Relaxed structures: amorphous Al42Si38Hf20 oxynitride with 15% N

A learned potential made each cell by melting and quenching, and DFT then relaxed it at 0 K.

A cell of the glass, with its volume free (Al15Hf7N9O51Si14), relaxed in r2SCAN+rVV10:
96
Lattice="10.4281 0 0 0 10.4281 0 0 0 10.4281" pbc="T T T"
O 7.938 4.88 0.097
N 2.886 4.051 0.209
Si 8.205 3.303 0.325
O 0.233 0.702 0.433
Al 4.148 0.965 0.66
O 5.202 5.381 0.652
Al 6.883 0.551 0.918
O 1.582 6.337 0.939
O 6.406 9.114 0.93
O 3.571 9.726 0.884
Hf 1.497 9.805 1.028
O 7.017 2.527 1.086
N 9.738 3.171 1.171
O 0.176 8.281 1.218
O 2.786 1.803 1.551
Si 2.905 3.392 1.803
O 5.387 1.03 1.973
O 8.205 0.579 2.323
O 9.839 5.685 2.29
Hf 4.827 8.716 2.288
Si 10.369 4.162 2.358
Al 5.402 5.389 2.352
O 3.328 7.441 2.44
Al 5.985 2.658 2.649
O 1.584 4.086 2.559
O 6.155 6.966 2.632
Hf 1.303 7.342 2.678
N 4.34 3.746 2.756
O 6.842 4.389 2.898
N 1.441 9.381 3.101
Hf 8.03 6.255 3.191
O 8.912 7.998 3.241
Al 8.191 9.523 3.3
O 6.477 9.338 3.592
O 10 3.715 3.928
O 4.203 9.974 3.884
Hf 8.746 1.814 4.037
O 0.178 1.162 4.177
N 6.334 1.694 4.293
O 4.379 5.819 4.259
Si 5.69 0.119 4.371
Si 4.147 4.163 4.433
O 1.192 6.337 4.47
Si 1.117 10.301 4.455
Al 1.114 4.465 4.811
O 2.702 3.736 4.936
O 8.498 10.417 4.852
O 8.263 5.907 5.051
O 3.152 7.955 5.376
O 2.272 0.295 5.482
O 0.304 9.077 5.53
O 5.317 3.92 5.568
Si 4.202 6.707 5.633
Al 1.346 7.632 5.687
Al 3.619 9.684 5.735
O 8.115 2.838 5.777
N 5.474 10.063 6.037
Al 6.365 2.319 6.083
O 5.561 7.336 6.224
Hf 8.923 4.616 6.324
Al 9.181 9.644 6.279
N 0.456 4.685 6.464
O 3.521 5.641 6.646
O 7.898 8.517 6.61
Si 6.315 8.713 6.731
O 4.825 2.276 7.143
Al 4.41 4.05 7.235
O 1.619 7.245 7.332
Al 1.746 5.379 7.519
O 9.421 0.301 7.607
O 6.965 1.261 7.63
O 3.478 9.489 7.645
O 2.79 3.851 8.021
O 8.238 5.325 7.984
Hf 4.928 0.559 8.163
O 6.028 9.06 8.325
O 5.426 4.771 8.471
Al 2.711 8.131 8.496
Si 8.28 0.928 8.555
O 1.143 5.706 9.199
O 0.967 2.667 9.31
O 3.377 1.554 9.416
Si 2.542 2.947 9.352
Si 8.049 6.02 9.383
N 3.637 6.695 9.399
N 8.772 2.306 9.466
O 6.604 6.88 9.496
Si 5.151 5.905 9.579
O 9.065 7.228 9.711
O 1.501 8.614 9.655
Al 7.012 8.714 9.768
O 7.954 10.263 9.782
O 5.603 0.793 9.999
Si 2.484 5.677 10.208
Al 0.374 7.29 10.177
Si 10.273 2.128 10.303

A cell of the glass, with its volume free (Al16Hf8N10O53Si14), relaxed in r2SCAN+rVV10:
101
Lattice="10.6829 0 0 0 10.6829 0 0 0 10.6829" pbc="T T T"
O 10.509 4.298 0.264
O 0.944 6.835 0.41
Hf 4.991 8.179 0.377
O 3.848 0.209 0.454
O 9.046 8.389 0.532
O 10.529 1.717 0.561
N 7.765 1.932 0.597
Al 2.418 9.643 0.61
Al 6.261 5.535 0.72
O 6.861 7.216 0.7
O 4.614 6.167 0.832
Si 9.132 0.926 0.863
Hf 2.541 6.007 1.232
Si 8.247 7.49 1.602
O 3.224 8.245 1.561
O 1.1 10.081 1.642
O 2.852 4.154 1.768
Si 10.118 4.836 1.754
O 4.934 2.612 1.941
O 5.533 9.523 1.919
Al 4.799 0.709 1.951
O 6.833 4.758 2.157
N 9.09 6.163 2.178
N 9.158 0.019 2.283
Hf 7.152 2.786 2.358
O 9.211 3.703 2.556
O 0.762 5.465 2.585
Si 3.886 3.558 2.819
Si 10.623 9.938 2.765
O 3.547 0.022 2.941
O 6.333 1.012 2.925
O 7.764 8.222 2.938
Al 4.123 8.836 3.031
O 5.035 7.335 3.268
O 10.566 8.427 3.311
Hf 7.346 10.062 3.402
O 4.726 4.726 3.604
Al 8.185 5.015 3.603
Al 10.523 6.7 3.621
O 3.174 2.717 3.991
O 0.565 0.143 4.186
Al 2.357 10.562 4.209
Si 5.165 6.122 4.286
O 7.459 3.48 4.364
N 3.111 8.88 4.563
O 9.423 5.658 4.74
O 6.792 6.118 4.836
O 8.512 10.68 4.908
O 0.981 6.624 5.139
O 6.063 9.884 5.117
Al 3.814 2.229 5.503
O 3.27 0.573 5.567
Al 10.096 0.615 5.626
O 4.253 6.32 5.585
Al 4.369 9.83 5.665
Al 7.256 2.736 5.95
Hf 2.65 7.441 5.942
O 8.726 7.791 6.042
O 8.995 2.133 6.165
N 5.481 2.417 6.169
Al 10.477 5.757 6.187
Si 7.408 6.859 6.221
Hf 7.759 9.725 6.595
O 0.592 1.642 6.824
O 10.639 4.18 6.812
O 6.421 8.016 6.834
O 9.836 10.035 6.815
O 3.221 2.786 7.177
N 3.936 8.927 7.174
Si 10.088 2.769 7.255
O 1.432 8.693 7.283
O 7.48 5.775 7.416
Al 10.177 8.461 7.501
Si 4.836 2.881 7.675
O 2.757 6.333 7.73
O 10.546 6.714 7.691
O 7.262 0.477 7.788
O 7.243 3.334 7.777
Al 1.96 1.833 8.013
Al 5.311 8.355 8.133
N 4.982 4.526 8.206
Si 2.648 9.435 8.196
Si 6.688 4.759 8.405
N 2.795 0.362 8.549
O 8.388 8.69 8.472
Si 3.899 5.728 8.735
N 9.541 2.607 8.857
O 5.25 1.893 8.987
O 5.011 6.934 9.109
Hf 7.659 1.799 9.201
Hf 1.321 7.078 9.223
O 1.424 2.831 9.333
O 0 8.8 9.282
Al 4.38 0.397 9.462
O 5.461 9.536 9.481
N 2.724 8.61 9.732
Si 9.189 9.129 9.81
O 2.772 5.526 9.922
O 6.981 4.804 9.979
O 8.889 0.028 10.112
Si 0.017 2.884 10.106

A cell of the glass, with its volume free (Al15Hf7N9O51Si14), relaxed in r2SCAN+rVV10:
96
Lattice="10.5555 0 0 0 10.5555 0 0 0 10.5555" pbc="T T T"
O 10.072 0.244 0.038
Si 0.113 4.247 0.065
O 4.606 9.092 0.183
O 7.103 10.388 0.413
Al 6.374 8.688 0.487
Al 2.442 2.172 0.718
O 9.257 4.615 0.73
N 3.434 5.797 0.888
Si 6.064 1.072 0.995
O 0.901 3.109 1.03
O 2.012 0.472 1.216
O 6.739 2.569 1.319
Hf 4.834 4.363 1.331
Al 0.228 0.016 1.562
O 3.739 2.809 1.647
Al 7.992 3.815 1.632
O 7.053 7.898 1.813
O 6.842 5.163 1.921
Hf 3.451 9.871 2.157
N 5.259 0.298 2.305
Si 2.936 6.469 2.362
O 3.555 7.956 2.546
O 10.475 9.094 2.487
O 1.348 6.527 2.561
Al 0.348 2.897 2.724
Si 7.316 6.602 2.653
N 10.377 1.111 3.074
N 9.102 3.393 3.062
O 8.95 6.445 3.073
Al 0.02 7.43 3.201
O 7.53 1.022 3.31
O 3.834 5.509 3.415
O 1.475 3.828 3.575
Si 8.884 1.779 3.701
O 2.246 9.952 3.715
Si 6.145 0.263 3.805
O 6.5 6.574 4.014
Al 0.442 10.054 4.102
Al 9.106 4.966 4.2
O 6.633 9.363 4.261
O 0.668 8.249 4.677
O 4.683 3.599 4.929
Si 3.962 5.033 4.99
N 5.19 0.958 5.05
Si 1.129 4.265 5.109
Al 2.421 8.557 5.146
O 7.732 4.526 5.151
N 10.526 5.511 5.16
O 8.677 2.02 5.322
O 4.236 8.597 5.271
Hf 6.21 7.832 5.462
O 10.263 0.049 5.61
O 2.541 4.818 5.727
O 0.694 2.894 5.805
O 8.787 8.193 5.925
Si 5.053 2.383 5.954
O 4.632 6.138 5.996
Si 7.833 3.257 6.097
O 2.334 10.001 6.155
Al 10.334 1.653 6.548
Hf 4.323 10.292 6.494
Hf 10.414 7.109 6.562
O 2.097 7.392 6.559
N 6.413 2.843 6.853
O 6.071 9.531 6.932
Al 9.183 9.659 6.883
O 9.014 3.408 7.217
Al 3.519 6.679 7.308
O 6.8 6.981 7.277
N 4.088 1.877 7.355
O 9.217 0.789 7.65
Al 1.441 9.966 7.638
O 1.226 1.206 7.736
O 0.091 8.936 7.688
O 9.474 6.383 8.116
Al 6.445 8.428 8.219
O 4.44 8.049 8.266
Si 2.748 1.438 8.362
O 8.043 9.308 8.413
O 3.106 5.664 8.638
Al 7.815 6.374 8.61
N 3.013 10.257 8.68
Hf 5.661 2.755 8.847
Si 8.673 3.542 8.783
O 7.58 4.694 9.035
O 7.739 2.264 9.334
O 10.19 3.393 9.331
Hf 8.545 0.35 9.468
Si 3.591 8.855 9.453
O 2.691 2.424 9.601
O 6.813 7.564 9.74
O 5.138 4.197 10.003
Si 2.526 6.151 10.048
O 2.404 7.835 9.953
O 5.259 1.298 10.143
O 1.042 5.496 10.278

A cell of the glass, with its volume free (Al15Hf8N9O53Si14), relaxed in r2SCAN+rVV10:
99
Lattice="10.5882 0 0 0 10.5882 0 0 0 10.5882" pbc="T T T"
O 8.802 1.591 0.021
Si 8.062 7.333 0.1
Hf 2.802 8.985 0.253
Si 10.258 9.507 0.761
Al 5.345 0.97 1.085
O 1.075 2.299 1.288
O 5.888 4.53 1.29
O 0.373 5.832 1.277
O 0.989 8.689 1.322
O 3.056 4.746 1.546
O 6.915 1.497 1.629
N 8.98 10.158 1.632
N 7.775 7.373 1.712
N 3.823 7.818 1.671
Si 8.48 1.221 1.76
O 4.21 2.1 1.824
Al 7.361 9.193 1.764
O 5.7 9.894 1.885
Al 4.513 3.865 2.017
O 3.161 10.219 1.995
Hf 2.286 6.42 2.075
Hf 0.18 4.017 2.152
O 9.336 2.452 2.435
Si 4.347 9.159 2.502
Hf 2.292 1.337 2.589
Si 8.032 7.2 3.359
O 1.302 5.304 3.459
O 7.548 8.873 3.629
O 2.626 2.875 3.745
O 8.24 0.891 3.81
O 4.903 4.172 3.789
O 9.695 4.198 3.93
O 9.516 6.907 3.86
N 1.271 0.511 4.137
O 6.958 6.29 4.095
O 4.424 9.217 4.087
Al 8.992 2.544 4.379
Al 10.537 5.663 4.506
O 1.915 8.207 4.499
Al 5.459 5.703 4.628
O 4.047 6.704 4.596
Si 8.289 10.048 4.578
Si 3.888 3.176 4.692
Si 3.49 8.178 4.964
Al 0.772 9.478 4.96
O 4.768 1.872 5.098
N 9.576 9.275 5.287
O 7.538 3.005 5.529
Si 1.005 1.255 5.652
N 10.113 2.041 5.759
O 3.442 4.212 5.814
O 7.293 10.302 5.898
O 0.479 5.666 6.134
Hf 6.209 1.387 6.352
O 5.931 5.498 6.422
O 3.698 8.765 6.424
O 2.148 2.143 6.468
O 1.11 10.405 6.585
Hf 7.308 4.155 7.138
Hf 8.574 8.823 7.068
Hf 4.265 4.826 7.416
O 9.113 6.91 7.392
Al 9.687 2.391 7.457
O 5.59 3.164 7.474
Si 10.267 5.769 7.487
O 5.216 0.394 7.767
O 3.118 6.513 7.795
O 6.711 8.401 7.813
O 7.951 1.956 7.907
N 9.415 4.299 7.918
Si 2.014 2.509 8.049
Al 3.287 8.248 7.964
O 9.641 9.812 8.277
O 2.296 4.078 8.359
Al 0.701 10.383 8.388
N 0.526 1.823 8.587
O 0.642 6.083 8.8
O 2.041 9.189 8.841
O 3.222 1.786 8.854
Si 4.551 0.943 9.107
Al 2.499 5.656 9.243
Si 6.099 8.168 9.247
O 4.489 8.293 9.315
N 7.327 4.035 9.469
O 4.36 5.077 9.476
Al 7.42 2.179 9.633
Si 8.955 4.481 9.612
O 6.627 6.672 9.852
O 5.769 1.673 9.964
O 9.014 6.031 10.156
Al 5.93 5.015 10.277
O 4.165 0.001 10.388
O 0.467 0.056 10.44
Al 0.016 1.905 10.408
Al 0.215 6.77 10.4
O 7.134 8.879 10.365
O 2.122 6.906 10.493
O 9.641 8.191 10.462
O 10.057 3.743 10.572

A cell of the glass, with its volume free (Al17Hf7N9O54Si14), relaxed in r2SCAN+rVV10:
101
Lattice="10.5242 0 0 0 10.5242 0 0 0 10.5242" pbc="T T T"
O 6.905 0.906 0.084
N 1.953 5.631 0.052
O 6.657 6.085 0.155
Hf 0.967 3.882 0.322
O 0.054 9.882 0.436
Si 9.266 8.89 0.592
O 4.969 7.963 0.807
Al 4.326 3.146 0.931
O 8.75 4.866 0.986
O 6.862 3.206 1.122
O 2.018 8.197 1.241
O 1.558 0.98 1.408
Si 1.808 6.578 1.446
O 2.695 3.332 1.508
Al 6.796 4.939 1.495
O 4.81 1.678 1.839
Al 1.468 9.771 1.849
O 4.973 4.517 1.956
O 0.308 3.567 2.148
Al 3.784 8.129 2.101
O 3.453 9.908 2.083
O 0.397 6.271 2.161
O 9.066 8.783 2.221
N 3.124 6.414 2.496
Al 1.592 2.362 2.579
Hf 6.755 1.993 2.844
Si 4.038 0.66 2.861
Hf 9.511 5.158 2.924
O 7.426 5.643 2.939
Si 3.97 5.161 3.123
O 7.951 0.472 3.165
O 8.356 3.181 3.461
Si 8.288 9.449 3.507
O 1.278 9.748 3.626
O 5.317 0.156 3.771
N 2.931 1.462 3.897
O 0.433 1.707 3.905
N 6.86 8.52 3.875
O 4.113 8.383 4.137
O 3.056 4.154 4.187
O 5.051 5.741 4.206
Al 7.345 6.789 4.221
O 5.614 2.683 4.272
O 9.121 6.777 4.416
Si 1.505 0.578 4.456
O 10.518 4.376 4.53
Si 5.486 9.231 4.523
Hf 9.453 2.665 4.948
O 9.193 9.473 4.879
Al 1.606 4.918 5.041
Al 4.089 2.708 5.132
O 1.88 6.592 5.257
Al 3.159 7.696 5.578
Si 5.272 5.619 5.807
Al 9.459 7.828 5.855
O 1.262 0.646 6.049
N 6.872 6.166 5.959
O 8.285 1.243 6.153
O 5.453 9.384 6.186
N 8.31 3.739 6.365
O 4.765 4.204 6.36
O 4.54 6.926 6.485
O 1.3 4.095 6.595
O 2.777 9.062 6.626
O 7.909 8.377 6.679
Al 8.636 10.018 6.755
N 3.685 1.884 6.857
Si 8.088 5.327 6.85
O 9.574 6.188 6.898
Al 6.261 7.861 7.025
O 10.258 9.041 7.031
Si 7.616 2.412 7.158
Al 1.262 9.799 7.237
O 6.1 2.299 7.596
Al 0.499 5.361 7.617
O 10.327 2.082 7.682
Hf 1.853 2.37 7.71
Hf 3.963 10.472 7.668
Al 4.62 3.25 7.947
O 1.805 6.417 8.079
O 7.923 0.007 8.284
O 3.128 4.184 8.442
O 7.523 5.365 8.353
N 2.027 0.205 8.631
O 8.065 2.704 8.825
O 6.166 7.823 8.772
Si 9.696 2.83 8.967
O 5.381 10.233 8.985
N 10.211 4.47 9.078
Si 2.82 5.681 9.111
O 4.291 6.258 9.394
Si 6.962 10.216 9.544
O 1.861 2.461 9.709
O 5.03 3.077 9.793
Hf 8.702 5.892 9.873
Al 6.702 2.482 10.031
Si 5.492 7.119 10.067
Al 0.999 0.848 10.202
O 10.081 2.043 10.321
O 9.673 7.49 10.396
O 7.792 9.144 10.477

A cell of the glass, with its volume free (Al16Hf8N10O55Si15), relaxed in r2SCAN+rVV10:
104
Lattice="10.8672 0 0 0 10.8672 0 0 0 10.8672" pbc="T T T"
Al 6.429 7.124 0.005
O 1.964 1.661 0.208
O 8.931 4.503 0.17
N 6.22 5.163 0.192
Si 0.545 0.994 0.385
O 3.29 3.94 0.376
O 5.873 0.313 0.605
N 10.283 2.244 0.598
O 2.593 8.079 0.594
Al 9.937 7.374 0.729
O 5.307 8.17 0.742
O 7.558 2.445 0.884
Al 4.654 4.709 1.047
O 9.717 9.154 1.013
Si 7.754 5.17 1.063
N 8.002 6.913 1.092
Al 6.096 1.825 1.621
Al 5.494 9.649 1.643
O 0.718 0.173 1.85
O 4.113 6.185 1.909
Si 3.411 7.885 1.961
O 10.692 6.697 2.125
O 5.101 3.233 2.176
Hf 9.162 2.527 2.292
O 7.773 4.454 2.546
O 7.132 9.372 2.459
Al 10.2 10.031 2.501
N 8.989 0.553 2.745
O 3.199 1.532 2.661
N 4.03 9.319 2.664
Al 7.419 7.592 2.842
O 6.313 0.904 3.079
Al 1.584 1.131 3.077
N 2.238 7.289 3.148
Si 3.872 2.837 3.281
O 2.833 4.048 3.282
Al 3.118 5.719 3.288
Si 7.563 10.757 3.35
Si 0.578 7.368 3.376
O 0.332 2.251 3.602
O 5.969 7.323 3.772
O 8.528 6.648 3.892
N 10.654 8.847 3.892
O 9.283 3.58 4.197
Al 3.376 9.862 4.245
O 1.879 10.849 4.329
Al 8.036 4.923 4.357
O 4.409 2.516 4.772
O 3.918 6.023 4.809
O 7.747 10.198 4.817
O 0.513 6.489 4.874
Si 10.483 2.768 4.998
O 6.461 5.171 5.138
Si 5.498 6.465 5.063
O 4.478 10.726 5.38
Hf 9.369 7.246 5.626
Hf 0.827 9.675 5.637
N 2.681 8.75 5.721
Si 4.971 1.4 5.79
O 9.651 1.588 5.762
O 6.552 1.51 5.982
Hf 2.223 6.684 6.006
O 0.593 3.38 6.105
O 8.939 5.204 6.091
O 7.752 8.028 6.246
Al 7.35 0.017 6.337
O 5.164 7.362 6.436
O 10.506 8.493 6.761
O 2.866 5.095 6.949
Hf 4.397 9.116 6.949
O 0.542 0.199 7.018
Si 9.982 0.91 7.223
O 4.346 1.52 7.306
O 6.247 9.85 7.284
O 8.683 -0.001 7.478
Si 9.034 5.089 7.73
Al 0.658 3.349 7.875
O 1.329 7.113 7.854
O 9.108 6.703 7.997
Hf 7.52 8.395 8.161
O 10.17 2.077 8.382
Si 3.384 4.591 8.383
O 10.388 4.561 8.384
N 4.998 3.932 8.464
O 7.829 4.315 8.528
Al 10.547 7.688 8.458
Si 5.015 2.231 8.614
O 3.504 8.805 8.633
N 2.202 3.408 8.854
O 6.451 1.487 9.067
Al 6.291 5.025 9.145
O 6.552 6.843 9.088
O 9.269 8.831 9.122
O 3.501 5.915 9.375
Hf 2.385 7.496 9.619
O 6.767 9.515 9.749
O 4.145 1.831 9.922
Si 6.793 0.209 10.07
Hf 8.909 2.717 10.076
O 0.195 10.791 10.124
O 0.199 7.329 10.155
O 8.395 0.533 10.274
Si 2.829 2.743 10.29
Al 9.534 10.03 10.334
